Relaxed structures from a DFT study of NH3 adsorbed on Ir(111) precovered with 1.2 (EtCp) per nm²

They can include metastable forms and reference structures, such as a clean host or a free molecule. Learned potentials proposed many of the starting structures, and made any amorphous part.

A slab (C14H21Ir150N), relaxed in rev-vdW-DF2 with the first 100 atoms held:
186
Lattice="13.643 0 0 -6.8215 11.8152 0 0 0 30" pbc="T T F"
Ir 1.364 0.788 6
Ir 4.093 0.788 6
Ir 6.821 0.788 6
Ir 9.55 0.788 6
Ir 12.279 0.788 6
Ir 0 3.151 6
Ir 2.729 3.151 6
Ir 5.457 3.151 6
Ir 8.186 3.151 6
Ir 10.914 3.151 6
Ir -1.364 5.514 6
Ir 1.364 5.514 6
Ir 4.093 5.514 6
Ir 6.822 5.514 6
Ir 9.55 5.514 6
Ir -2.729 7.877 6
Ir 0 7.877 6
Ir 2.729 7.877 6
Ir 5.457 7.877 6
Ir 8.186 7.877 6
Ir -4.093 10.24 6
Ir -1.364 10.24 6
Ir 1.364 10.24 6
Ir 4.093 10.24 6
Ir 6.822 10.24 6
Ir 0 0 8.228
Ir 2.729 0 8.228
Ir 5.457 0 8.228
Ir 8.186 0 8.228
Ir 10.914 0 8.228
Ir -1.364 2.363 8.228
Ir 1.364 2.363 8.228
Ir 4.093 2.363 8.228
Ir 6.822 2.363 8.228
Ir 9.55 2.363 8.228
Ir -2.729 4.726 8.228
Ir 0 4.726 8.228
Ir 2.729 4.726 8.228
Ir 5.457 4.726 8.228
Ir 8.186 4.726 8.228
Ir -4.093 7.089 8.228
Ir -1.364 7.089 8.228
Ir 1.364 7.089 8.228
Ir 4.093 7.089 8.228
Ir 6.821 7.089 8.228
Ir -5.457 9.452 8.228
Ir -2.729 9.452 8.228
Ir 0 9.452 8.228
Ir 2.729 9.452 8.228
Ir 5.457 9.452 8.228
Ir 0 1.575 10.456
Ir 2.729 1.575 10.456
Ir 5.457 1.575 10.456
Ir 8.186 1.575 10.456
Ir 10.914 1.575 10.456
Ir -1.364 3.938 10.456
Ir 1.364 3.938 10.456
Ir 4.093 3.938 10.456
Ir 6.822 3.938 10.456
Ir 9.55 3.938 10.456
Ir -2.729 6.301 10.456
Ir 0 6.301 10.456
Ir 2.729 6.301 10.456
Ir 5.457 6.301 10.456
Ir 8.186 6.301 10.456
Ir -4.093 8.665 10.456
Ir -1.364 8.665 10.456
Ir 1.364 8.665 10.456
Ir 4.093 8.665 10.456
Ir 6.821 8.665 10.456
Ir -5.457 11.027 10.456
Ir -2.729 11.027 10.456
Ir 0 11.027 10.456
Ir 2.729 11.027 10.456
Ir 5.457 11.027 10.456
Ir 1.364 0.788 12.684
Ir 4.093 0.788 12.684
Ir 6.821 0.788 12.684
Ir 9.55 0.788 12.684
Ir 12.279 0.788 12.684
Ir 0 3.151 12.684
Ir 2.729 3.151 12.684
Ir 5.457 3.151 12.684
Ir 8.186 3.151 12.684
Ir 10.914 3.151 12.684
Ir -1.364 5.514 12.684
Ir 1.364 5.514 12.684
Ir 4.093 5.514 12.684
Ir 6.822 5.514 12.684
Ir 9.55 5.514 12.684
Ir -2.729 7.877 12.684
Ir 0 7.877 12.684
Ir 2.729 7.877 12.684
Ir 5.457 7.877 12.684
Ir 8.186 7.877 12.684
Ir -4.093 10.24 12.684
Ir -1.364 10.24 12.684
Ir 1.364 10.24 12.684
Ir 4.093 10.24 12.684
Ir 6.822 10.24 12.684
Ir 0.004 0.003 14.92
Ir 5.46 0.012 14.906
Ir 8.19 0.025 14.924
Ir 10.922 0.004 14.903
Ir -1.348 2.358 14.914
Ir 1.354 2.351 14.908
Ir 4.098 2.358 14.911
Ir 6.827 2.364 14.919
Ir 9.538 2.354 14.913
Ir 0.005 4.728 14.909
Ir 2.731 4.721 14.898
Ir 5.474 4.72 14.91
Ir 8.176 4.712 14.903
Ir 10.912 4.721 14.899
Ir -4.094 7.091 14.891
Ir -1.356 7.085 14.91
Ir 1.361 7.083 14.909
Ir 4.095 7.091 14.89
Ir 6.823 7.087 14.895
Ir -5.455 9.477 14.924
Ir -2.732 9.458 14.886
Ir 0.002 9.456 14.896
Ir 2.734 9.457 14.89
Ir 5.463 9.464 14.906
Ir -4.106 11.812 14.91
Ir 2.751 1.589 17.053
Ir 10.9 1.583 17.053
Ir -1.375 3.952 17.073
Ir 1.378 3.956 17.073
Ir 4.06 3.961 17.058
Ir 9.582 3.963 17.054
Ir -2.743 6.301 17.08
Ir 2.743 6.305 17.079
Ir 5.452 6.322 17.074
Ir 8.191 6.322 17.07
Ir 6.82 8.627 17.058
Ir -4.07 8.652 17.075
Ir -1.367 8.676 17.075
Ir 1.374 8.674 17.073
Ir 4.081 8.652 17.084
Ir -2.719 11.007 17.073
Ir -0.005 10.986 17.064
Ir 2.738 11.009 17.071
Ir 5.442 1.554 17.155
Ir 6.812 3.967 17.249
Ir -0.001 6.31 17.154
Ir 5.442 11.004 17.153
Ir 8.201 1.546 17.321
Ir -0.008 1.604 17.262
Ir -5.441 10.991 17.32
C 5.956 1.879 19.196
C 5.948 11.323 19.196
C 1.457 0.031 19.337
C 12.942 0.992 19.258
C 0.7 1.313 19.305
C 8.28 2.425 19.333
C 6.116 3.365 19.252
C 7.513 3.699 19.299
N 0.005 6.332 19.308
C 7.336 10.754 19.35
C 7.35 1.322 19.351
H -4.145 8.847 19.537
H 2.681 11.22 19.504
H 12.157 1.644 19.646
H 5.324 4.014 19.63
H 0.875 5.909 19.648
H -0.054 7.304 19.63
H 6.958 8.655 19.613
H 0.156 11.043 19.643
H 1.111 2.227 19.736
H 7.913 4.621 19.722
H -0.802 5.803 19.653
H 5.184 1.439 19.842
H 9.277 2.382 19.774
H 5.172 10.884 19.837
H -4.369 11.791 19.779
C 7.525 0.051 20.148
C 7.496 9.474 20.136
C 2.132 11.433 20.443
C -4.727 9.038 20.46
H 9.513 0.392 20.992
H 8.909 8.105 21.042
H -4.185 9.802 21.041
H 2.142 10.512 21.044
H 6.989 0.218 21.105
H 6.937 9.63 21.081

A slab (C14H21Ir150N), relaxed in rev-vdW-DF2 with the first 100 atoms held:
186
Lattice="13.643 0 0 -6.8215 11.8152 0 0 0 30" pbc="T T F"
Ir 1.364 0.788 6
Ir 4.093 0.788 6
Ir 6.821 0.788 6
Ir 9.55 0.788 6
Ir 12.279 0.788 6
Ir 0 3.151 6
Ir 2.729 3.151 6
Ir 5.457 3.151 6
Ir 8.186 3.151 6
Ir 10.914 3.151 6
Ir -1.364 5.514 6
Ir 1.364 5.514 6
Ir 4.093 5.514 6
Ir 6.822 5.514 6
Ir 9.55 5.514 6
Ir -2.729 7.877 6
Ir 0 7.877 6
Ir 2.729 7.877 6
Ir 5.457 7.877 6
Ir 8.186 7.877 6
Ir -4.093 10.24 6
Ir -1.364 10.24 6
Ir 1.364 10.24 6
Ir 4.093 10.24 6
Ir 6.822 10.24 6
Ir 0 0 8.228
Ir 2.729 0 8.228
Ir 5.457 0 8.228
Ir 8.186 0 8.228
Ir 10.914 0 8.228
Ir -1.364 2.363 8.228
Ir 1.364 2.363 8.228
Ir 4.093 2.363 8.228
Ir 6.822 2.363 8.228
Ir 9.55 2.363 8.228
Ir -2.729 4.726 8.228
Ir 0 4.726 8.228
Ir 2.729 4.726 8.228
Ir 5.457 4.726 8.228
Ir 8.186 4.726 8.228
Ir -4.093 7.089 8.228
Ir -1.364 7.089 8.228
Ir 1.364 7.089 8.228
Ir 4.093 7.089 8.228
Ir 6.821 7.089 8.228
Ir -5.457 9.452 8.228
Ir -2.729 9.452 8.228
Ir 0 9.452 8.228
Ir 2.729 9.452 8.228
Ir 5.457 9.452 8.228
Ir 0 1.575 10.456
Ir 2.729 1.575 10.456
Ir 5.457 1.575 10.456
Ir 8.186 1.575 10.456
Ir 10.914 1.575 10.456
Ir -1.364 3.938 10.456
Ir 1.364 3.938 10.456
Ir 4.093 3.938 10.456
Ir 6.822 3.938 10.456
Ir 9.55 3.938 10.456
Ir -2.729 6.301 10.456
Ir 0 6.301 10.456
Ir 2.729 6.301 10.456
Ir 5.457 6.301 10.456
Ir 8.186 6.301 10.456
Ir -4.093 8.665 10.456
Ir -1.364 8.665 10.456
Ir 1.364 8.665 10.456
Ir 4.093 8.665 10.456
Ir 6.821 8.665 10.456
Ir -5.457 11.027 10.456
Ir -2.729 11.027 10.456
Ir 0 11.027 10.456
Ir 2.729 11.027 10.456
Ir 5.457 11.027 10.456
Ir 1.364 0.788 12.684
Ir 4.093 0.788 12.684
Ir 6.821 0.788 12.684
Ir 9.55 0.788 12.684
Ir 12.279 0.788 12.684
Ir 0 3.151 12.684
Ir 2.729 3.151 12.684
Ir 5.457 3.151 12.684
Ir 8.186 3.151 12.684
Ir 10.914 3.151 12.684
Ir -1.364 5.514 12.684
Ir 1.364 5.514 12.684
Ir 4.093 5.514 12.684
Ir 6.822 5.514 12.684
Ir 9.55 5.514 12.684
Ir -2.729 7.877 12.684
Ir 0 7.877 12.684
Ir 2.729 7.877 12.684
Ir 5.457 7.877 12.684
Ir 8.186 7.877 12.684
Ir -4.093 10.24 12.684
Ir -1.364 10.24 12.684
Ir 1.364 10.24 12.684
Ir 4.093 10.24 12.684
Ir 6.822 10.24 12.684
Ir 2.725 0.003 14.92
Ir 5.444 0.001 14.902
Ir -1.361 2.361 14.899
Ir 1.382 2.352 14.914
Ir 4.076 2.361 14.919
Ir 6.817 2.364 14.897
Ir 9.55 2.371 14.909
Ir 0.008 4.726 14.887
Ir 2.73 4.738 14.92
Ir 5.452 4.737 14.902
Ir 8.188 4.725 14.912
Ir 10.907 4.723 14.911
Ir -4.096 7.093 14.896
Ir -1.362 7.09 14.89
Ir 1.386 7.079 14.914
Ir 4.091 7.09 14.917
Ir 6.81 7.088 14.902
Ir 2.746 9.439 14.913
Ir 5.449 9.447 14.918
Ir -5.463 9.467 14.919
Ir -2.735 9.466 14.903
Ir 0.001 9.451 14.896
Ir -6.804 11.807 14.912
Ir 1.364 11.812 14.891
Ir 4.096 11.808 14.888
Ir 1.33 8.685 17.047
Ir -0.041 1.6 17.056
Ir 5.491 1.597 17.061
Ir 8.174 1.563 17.08
Ir 10.919 1.565 17.074
Ir -1.353 3.938 17.074
Ir 1.337 3.95 17.075
Ir 4.098 3.927 17.063
Ir 6.819 3.93 17.074
Ir -2.723 6.318 17.081
Ir -0.027 6.288 17.068
Ir 8.191 6.308 17.073
Ir -4.09 8.624 17.063
Ir -1.358 8.654 17.071
Ir 6.836 8.665 17.059
Ir 0.01 11.024 17.07
Ir 5.433 11.046 17.072
Ir 2.726 11.056 17.075
Ir 9.55 3.938 17.153
Ir 5.482 6.286 17.152
Ir -2.694 11.006 17.166
Ir 2.74 1.595 17.275
Ir 2.695 6.29 17.299
Ir 4.089 8.693 17.272
Ir -5.472 11.011 17.262
C 4.981 6.589 19.194
C -4.601 10.73 19.247
C -3.199 11.28 19.229
C 3.418 0.956 19.273
C 2.014 1.269 19.311
N 9.566 3.928 19.306
C 3.602 6.021 19.286
C 4.786 8.071 19.27
C 3.381 8.369 19.316
C -5.561 11.799 19.302
C 2.622 7.076 19.361
H -0.288 11.038 19.5
H 8.759 3.395 19.646
H 10.433 3.488 19.63
H 9.517 4.893 19.648
H 4.188 1.617 19.674
H 3.428 5.024 19.698
H 5.561 8.73 19.665
H -4.786 9.732 19.654
H -6.557 11.717 19.739
H 1.594 2.174 19.751
H 5.757 6.146 19.831
H 0.635 7.753 19.825
H 2.963 9.278 19.752
H 0.864 6.008 19.965
H -2.236 9.567 20.08
C 1.346 6.98 20.163
C -2.289 10.652 20.284
C -0.881 11.216 20.419
H 5.944 0.487 20.599
H -0.351 10.731 21.253
H -2.808 10.76 21.259
C 1.623 7.142 21.665
H 2.081 8.119 21.885
H 2.308 6.361 22.029
H 0.688 7.072 22.24

A slab (C14H21Ir150N), relaxed in rev-vdW-DF2 with the first 100 atoms held:
186
Lattice="13.643 0 0 -6.8215 11.8152 0 0 0 30" pbc="T T F"
Ir 1.364 0.788 6
Ir 4.093 0.788 6
Ir 6.821 0.788 6
Ir 9.55 0.788 6
Ir 12.279 0.788 6
Ir 0 3.151 6
Ir 2.729 3.151 6
Ir 5.457 3.151 6
Ir 8.186 3.151 6
Ir 10.914 3.151 6
Ir -1.364 5.514 6
Ir 1.364 5.514 6
Ir 4.093 5.514 6
Ir 6.822 5.514 6
Ir 9.55 5.514 6
Ir -2.729 7.877 6
Ir 0 7.877 6
Ir 2.729 7.877 6
Ir 5.457 7.877 6
Ir 8.186 7.877 6
Ir -4.093 10.24 6
Ir -1.364 10.24 6
Ir 1.364 10.24 6
Ir 4.093 10.24 6
Ir 6.822 10.24 6
Ir 0 0 8.228
Ir 2.729 0 8.228
Ir 5.457 0 8.228
Ir 8.186 0 8.228
Ir 10.914 0 8.228
Ir -1.364 2.363 8.228
Ir 1.364 2.363 8.228
Ir 4.093 2.363 8.228
Ir 6.822 2.363 8.228
Ir 9.55 2.363 8.228
Ir -2.729 4.726 8.228
Ir 0 4.726 8.228
Ir 2.729 4.726 8.228
Ir 5.457 4.726 8.228
Ir 8.186 4.726 8.228
Ir -4.093 7.089 8.228
Ir -1.364 7.089 8.228
Ir 1.364 7.089 8.228
Ir 4.093 7.089 8.228
Ir 6.821 7.089 8.228
Ir -5.457 9.452 8.228
Ir -2.729 9.452 8.228
Ir 0 9.452 8.228
Ir 2.729 9.452 8.228
Ir 5.457 9.452 8.228
Ir 0 1.575 10.456
Ir 2.729 1.575 10.456
Ir 5.457 1.575 10.456
Ir 8.186 1.575 10.456
Ir 10.914 1.575 10.456
Ir -1.364 3.938 10.456
Ir 1.364 3.938 10.456
Ir 4.093 3.938 10.456
Ir 6.822 3.938 10.456
Ir 9.55 3.938 10.456
Ir -2.729 6.301 10.456
Ir 0 6.301 10.456
Ir 2.729 6.301 10.456
Ir 5.457 6.301 10.456
Ir 8.186 6.301 10.456
Ir -4.093 8.665 10.456
Ir -1.364 8.665 10.456
Ir 1.364 8.665 10.456
Ir 4.093 8.665 10.456
Ir 6.821 8.665 10.456
Ir -5.457 11.027 10.456
Ir -2.729 11.027 10.456
Ir 0 11.027 10.456
Ir 2.729 11.027 10.456
Ir 5.457 11.027 10.456
Ir 1.364 0.788 12.684
Ir 4.093 0.788 12.684
Ir 6.821 0.788 12.684
Ir 9.55 0.788 12.684
Ir 12.279 0.788 12.684
Ir 0 3.151 12.684
Ir 2.729 3.151 12.684
Ir 5.457 3.151 12.684
Ir 8.186 3.151 12.684
Ir 10.914 3.151 12.684
Ir -1.364 5.514 12.684
Ir 1.364 5.514 12.684
Ir 4.093 5.514 12.684
Ir 6.822 5.514 12.684
Ir 9.55 5.514 12.684
Ir -2.729 7.877 12.684
Ir 0 7.877 12.684
Ir 2.729 7.877 12.684
Ir 5.457 7.877 12.684
Ir 8.186 7.877 12.684
Ir -4.093 10.24 12.684
Ir -1.364 10.24 12.684
Ir 1.364 10.24 12.684
Ir 4.093 10.24 12.684
Ir 6.822 10.24 12.684
Ir 2.732 0.008 14.909
Ir 5.462 0 14.896
Ir 1.372 2.358 14.912
Ir 4.093 2.359 14.908
Ir 6.828 2.369 14.902
Ir 9.554 2.376 14.919
Ir 12.273 2.365 14.889
Ir -0.002 4.727 14.892
Ir 2.732 4.731 14.901
Ir 5.469 4.726 14.901
Ir 8.188 4.726 14.919
Ir 10.896 4.718 14.912
Ir -1.362 7.088 14.897
Ir 1.372 7.106 14.904
Ir 4.093 7.102 14.912
Ir 6.835 7.082 14.917
Ir 9.533 7.072 14.915
Ir -2.726 9.448 14.892
Ir 0.026 9.44 14.916
Ir 2.734 9.447 14.922
Ir 5.445 9.44 14.918
Ir 8.188 9.446 14.884
Ir 1.374 11.81 14.905
Ir 4.086 11.807 14.908
Ir 6.819 11.813 14.896
Ir 8.183 1.547 17.056
Ir -0.013 1.575 17.076
Ir 5.46 1.563 17.078
Ir 10.938 1.577 17.079
Ir -1.34 3.927 17.075
Ir 4.088 3.949 17.072
Ir 6.795 3.918 17.144
Ir 1.356 3.952 17.079
Ir -2.696 6.316 17.05
Ir -0.016 6.287 17.075
Ir 2.723 6.261 17.055
Ir 5.449 6.303 17.05
Ir -4.086 8.693 17.072
Ir -1.381 8.655 17.071
Ir 6.845 8.68 17.071
Ir -5.458 11.018 17.075
Ir -2.724 11.019 17.077
Ir -0.032 11.045 17.057
Ir 5.497 11.052 17.067
Ir 2.726 1.575 17.152
Ir 2.724 11.049 17.158
Ir 9.573 3.928 17.275
Ir 8.184 6.336 17.314
Ir 1.331 8.665 17.313
Ir 4.121 8.663 17.259
C 7.303 4.166 19.188
C 2.753 10.444 19.199
N 2.718 1.568 19.305
C 8.694 3.619 19.264
C 9.633 4.707 19.318
C 7.472 5.645 19.292
C 2.039 8.165 19.333
C 3.527 8.179 19.303
C 1.565 9.526 19.35
C 3.952 9.552 19.259
C 8.866 5.996 19.392
H -1.162 8.619 19.513
H 3.522 1.027 19.642
H 1.848 1.137 19.635
H 2.779 2.533 19.646
H 4.91 9.905 19.646
H -0.057 10.906 19.622
H 8.897 2.622 19.659
H 6.673 6.274 19.689
H 4.112 7.363 19.73
H -3.346 7.562 19.741
H 7.995 8.691 19.723
H 6.538 3.698 19.819
H 10.63 4.631 19.757
H 1.493 7.327 19.769
H 2.765 11.334 19.843
C 0.377 10.025 20.139
C 9.418 7.121 20.242
C -0.716 9.014 20.448
C 8.425 8.216 20.62
H -0.335 8.155 21.021
H -1.526 9.483 21.026
H 0.791 10.418 21.09
H -3.839 6.648 21.168
H 7.599 7.82 21.233
H -4.714 9.002 21.203

A slab (C14H21Ir150N), relaxed in rev-vdW-DF2 with the first 100 atoms held:
186
Lattice="13.643 0 0 -6.8215 11.8152 0 0 0 30" pbc="T T F"
Ir 1.364 0.788 6
Ir 4.093 0.788 6
Ir 6.821 0.788 6
Ir 9.55 0.788 6
Ir 12.279 0.788 6
Ir 0 3.151 6
Ir 2.729 3.151 6
Ir 5.457 3.151 6
Ir 8.186 3.151 6
Ir 10.914 3.151 6
Ir -1.364 5.514 6
Ir 1.364 5.514 6
Ir 4.093 5.514 6
Ir 6.822 5.514 6
Ir 9.55 5.514 6
Ir -2.729 7.877 6
Ir 0 7.877 6
Ir 2.729 7.877 6
Ir 5.457 7.877 6
Ir 8.186 7.877 6
Ir -4.093 10.24 6
Ir -1.364 10.24 6
Ir 1.364 10.24 6
Ir 4.093 10.24 6
Ir 6.822 10.24 6
Ir 0 0 8.228
Ir 2.729 0 8.228
Ir 5.457 0 8.228
Ir 8.186 0 8.228
Ir 10.914 0 8.228
Ir -1.364 2.363 8.228
Ir 1.364 2.363 8.228
Ir 4.093 2.363 8.228
Ir 6.822 2.363 8.228
Ir 9.55 2.363 8.228
Ir -2.729 4.726 8.228
Ir 0 4.726 8.228
Ir 2.729 4.726 8.228
Ir 5.457 4.726 8.228
Ir 8.186 4.726 8.228
Ir -4.093 7.089 8.228
Ir -1.364 7.089 8.228
Ir 1.364 7.089 8.228
Ir 4.093 7.089 8.228
Ir 6.821 7.089 8.228
Ir -5.457 9.452 8.228
Ir -2.729 9.452 8.228
Ir 0 9.452 8.228
Ir 2.729 9.452 8.228
Ir 5.457 9.452 8.228
Ir 0 1.575 10.456
Ir 2.729 1.575 10.456
Ir 5.457 1.575 10.456
Ir 8.186 1.575 10.456
Ir 10.914 1.575 10.456
Ir -1.364 3.938 10.456
Ir 1.364 3.938 10.456
Ir 4.093 3.938 10.456
Ir 6.822 3.938 10.456
Ir 9.55 3.938 10.456
Ir -2.729 6.301 10.456
Ir 0 6.301 10.456
Ir 2.729 6.301 10.456
Ir 5.457 6.301 10.456
Ir 8.186 6.301 10.456
Ir -4.093 8.665 10.456
Ir -1.364 8.665 10.456
Ir 1.364 8.665 10.456
Ir 4.093 8.665 10.456
Ir 6.821 8.665 10.456
Ir -5.457 11.027 10.456
Ir -2.729 11.027 10.456
Ir 0 11.027 10.456
Ir 2.729 11.027 10.456
Ir 5.457 11.027 10.456
Ir 1.364 0.788 12.684
Ir 4.093 0.788 12.684
Ir 6.821 0.788 12.684
Ir 9.55 0.788 12.684
Ir 12.279 0.788 12.684
Ir 0 3.151 12.684
Ir 2.729 3.151 12.684
Ir 5.457 3.151 12.684
Ir 8.186 3.151 12.684
Ir 10.914 3.151 12.684
Ir -1.364 5.514 12.684
Ir 1.364 5.514 12.684
Ir 4.093 5.514 12.684
Ir 6.822 5.514 12.684
Ir 9.55 5.514 12.684
Ir -2.729 7.877 12.684
Ir 0 7.877 12.684
Ir 2.729 7.877 12.684
Ir 5.457 7.877 12.684
Ir 8.186 7.877 12.684
Ir -4.093 10.24 12.684
Ir -1.364 10.24 12.684
Ir 1.364 10.24 12.684
Ir 4.093 10.24 12.684
Ir 6.822 10.24 12.684
Ir 2.729 0 14.899
Ir 5.468 0.011 14.902
Ir 8.194 0.016 14.918
Ir 1.366 2.361 14.891
Ir 4.11 2.361 14.903
Ir 6.827 2.364 14.92
Ir 9.534 2.355 14.914
Ir 12.279 2.356 14.889
Ir 0.005 4.735 14.91
Ir 2.734 4.727 14.897
Ir 5.475 4.723 14.919
Ir 8.173 4.716 14.91
Ir 10.912 4.724 14.898
Ir -1.354 7.087 14.911
Ir 1.365 7.087 14.91
Ir 4.1 7.099 14.902
Ir 6.825 7.103 14.916
Ir 9.545 7.092 14.887
Ir 2.744 9.448 14.906
Ir 8.169 9.446 14.912
Ir -2.73 9.454 14.892
Ir 0.005 9.456 14.897
Ir 5.46 9.453 14.921
Ir 4.107 11.809 14.919
Ir 6.81 11.804 14.909
Ir -5.421 11.052 17.049
Ir 0.003 1.607 17.077
Ir 2.717 1.578 17.074
Ir 10.936 1.591 17.07
Ir -1.371 3.927 17.075
Ir 1.375 3.925 17.08
Ir 4.057 3.953 17.06
Ir 9.59 3.964 17.057
Ir -2.741 6.303 17.073
Ir 2.729 6.291 17.073
Ir 5.455 6.288 17.056
Ir 8.21 6.317 17.072
Ir -4.068 8.653 17.073
Ir -1.371 8.679 17.079
Ir 1.359 8.672 17.075
Ir -2.737 11.017 17.075
Ir 0 10.986 17.062
Ir 2.713 11.03 17.058
Ir 5.424 1.556 17.164
Ir -0.005 6.301 17.152
Ir 4.062 8.643 17.184
Ir 8.197 1.553 17.276
Ir 6.812 3.96 17.261
Ir 6.842 8.646 17.276
Ir 5.452 11.057 17.263
C 5.916 1.851 19.229
C 6.134 3.342 19.248
C 4.587 8.952 19.24
C 7.312 1.289 19.274
C 8.28 2.353 19.311
C 7.539 3.644 19.302
N -0.029 6.288 19.306
C 5.987 8.397 19.279
C 6.95 9.465 19.308
C 4.799 10.444 19.253
C 6.203 10.752 19.299
H -2.565 11.262 19.5
H 0.016 5.317 19.635
H 3.121 6.481 19.554
H -0.902 6.72 19.628
H 7.504 0.294 19.678
H 9.276 2.268 19.748
H 5.36 3.999 19.654
H 7.963 4.55 19.738
H 0.771 6.813 19.672
H 6.19 7.406 19.689
H 7.95 9.383 19.735
H 4.029 11.1 19.667
H 6.623 11.663 19.729
H 3.954 1.863 20.088
H 2.624 8.922 20.093
C 4.923 1.371 20.286
C 3.609 8.472 20.313
C -2.105 11.683 20.416
C 3.469 6.964 20.489
H -1.162 11.14 20.581
H 4.425 6.486 20.754
H 5.279 1.764 21.261
H 2.754 6.731 21.294
H 3.943 8.909 21.277
H -2.78 11.458 21.256
